Relaxed structures: SrGeO3/PbSn0.25Ti0.75O3 on SrTiO3(001)

Each layer is strained to the substrate's lattice, and an alloy is one ordered cell. In a superlattice, the layers' middles were held while the interfaces relaxed.

A superlattice of the two layers (Ge13O72Pb11Sn3Sr13Ti8), relaxed in r2SCAN:
120
Lattice="5.524 0 0 0 5.524 0 0.0065 -0.0338 46.4553" pbc="T T T"
O 1.255 1.627 0.001
O 3.911 1.266 0.12
Ge 2.765 2.753 0.088
O 4.259 3.917 0.12
Sn 0.003 5.519 0.086
O 2.679 2.823 2.024
O 0.072 0.061 2.108
Pb 0.037 2.659 2.076
Pb 2.767 5.382 2.072
O 4.195 1.479 4.019
O 4.086 4.239 4.024
O 1.408 1.4 4.092
Ti 2.775 2.664 4.055
O 1.353 4.156 4.095
Ti 0.005 5.434 4.065
O 5.472 0.068 6.016
Pb 0.015 2.658 6.011
O 2.802 2.803 6.048
Pb 2.774 5.401 6.009
O 1.663 4.341 8.042
O 3.866 1.159 8.109
O 1.173 1.648 8.052
Ti 2.764 2.75 8.076
O 4.356 3.851 8.099
Sn 0.002 5.512 8.076
Pb 0.016 2.747 10.146
O 2.719 2.758 10.107
O 0.054 5.497 10.145
Pb 2.757 5.501 10.147
O 1.469 1.279 12.135
O 4.23 1.447 12.08
Ti 2.766 2.744 12.113
O 1.301 4.04 12.146
O 4.062 4.208 12.092
Ti 0.004 5.506 12.113
O 5.477 -0.01 14.081
O 2.812 2.729 14.12
Pb 5.515 2.74 14.08
Pb 2.774 5.51 14.08
O 1.168 1.639 16.131
Ti 2.782 2.749 16.134
O 1.646 4.307 16.122
O 3.86 1.141 16.173
O 4.341 3.847 16.175
Sn 0.012 5.502 16.162
Pb 0.155 2.732 18.239
O 2.677 2.717 18.202
O 5.489 5.502 18.236
Pb 2.879 0.013 18.251
O 1.359 1.324 20.247
O 4.093 1.344 20.182
Ti 2.859 2.746 20.176
O 1.314 4.089 20.245
O 4.054 4.157 20.188
Ti 0.074 5.498 20.225
Pb 0.109 2.738 22.213
O 2.77 2.732 22.198
Sr 2.796 5.501 22.171
O 5.453 5.49 22.196
O 1.373 1.345 24.003
O 1.378 4.12 24.001
O 4.127 1.336 24.13
Ge 2.791 2.733 24.052
O 4.132 4.121 24.13
Ge 0.004 5.495 24.058
Sr 0.014 2.731 25.927
O 2.65 2.731 25.924
O 0.112 5.492 25.93
Sr 2.752 5.492 25.934
O 4.146 1.35 27.714
O 4.145 4.111 27.714
Ge 2.768 2.73 27.795
Ge 5.524 5.492 27.796
O 1.385 1.349 27.876
O 1.384 4.11 27.877
O 2.899 2.729 29.665
Sr 5.523 2.729 29.664
Sr 2.773 5.491 29.665
O 5.397 5.491 29.664
O 1.388 1.347 31.443
O 1.388 4.109 31.443
Ge 2.769 2.728 31.534
Ge 0.007 5.49 31.534
O 4.15 1.347 31.624
O 4.15 4.109 31.624
Sr 0.014 2.728 33.399
O 2.631 2.728 33.399
O 0.144 5.49 33.399
Sr 2.761 5.49 33.399
O 4.15 1.347 35.174
O 4.15 4.109 35.174
Ge 2.769 2.728 35.264
Ge 0.007 5.49 35.264
O 1.388 1.347 35.354
O 1.388 4.109 35.354
O 2.906 2.728 37.129
Sr 5.523 2.728 37.129
Sr 2.776 5.49 37.129
O 5.393 5.49 37.129
O 1.386 1.349 38.898
O 1.388 4.113 38.895
Ge 2.769 2.731 38.99
Ge 0.006 5.493 38.982
O 4.15 1.348 39.074
O 4.151 4.112 39.072
Sr 2.76 -0.027 40.839
Sr 0.016 2.735 40.839
O 2.637 2.734 40.845
O 0.139 5.489 40.838
O 4.164 1.368 42.615
O 4.134 4.127 42.622
Ge 0.007 -0.026 42.684
Ge 2.768 2.736 42.719
O 1.402 1.339 42.775
O 1.376 4.1 42.781
Sr 2.78 -0.017 44.53
O 5.423 -0.027 44.521
Sr 5.518 2.742 44.53
O 2.879 2.722 44.582
O 1.628 4.237 46.448
